LaY3P4 (I4/mmm)

The formula and the starting structure were drawn at random, so another structure may well be more stable.

Method
We optimised the atoms and lattice with plane-wave PBE in VASP, keeping the symmetry. For comparison we relaxed it with the machine-learned potential MACE-MPA-0.

Computing times, on virtual CPUs of a shared server
Method | k-points | One run
PBE (VASP) | 10×10×10 | 7.9 min on 2 CPUs
MACE-MPA-0 | n/a | under 1 s on 1 CPU
One run is the wall time to compute the 8-atom cell from scratch, at fixed geometry with those k-points, plus any analysis of its bands, orbitals and charges, which differs between methods.

The density of states is a broadened average over interpolated bands, and can be 20% or more from the value at the Fermi level itself. The formation energy's elemental references include orthorhombic P.

Structure
The crystal is tetragonal, I4/mmm (No. 139), with a = 5.777 Å, c = 11.523 Å. Its sites are P 4c (0, 1/2, 0), 4e (0, 0, 0.2554); Y 4d (0, 1/2, 1/4), 2b (0, 0, 1/2); La 2a (0, 0, 0).

Properties
Formation energy (eV/atom): PBE gives −1.613, MACE-MPA-0 gives −1.601
Volume per atom (Å³): PBE gives 24.03, MACE-MPA-0 gives 24.04
Bulk modulus (GPa): MACE-MPA-0 gives 84
Density of states at E_F (states/eV per atom): PBE gives 0.10

It has no band gap in PBE, and the states at the Fermi level are mainly P p and Y d.

Stability
At 0 K, MACE-MPA-0 finds no imaginary vibration in a supercell of 64 atoms.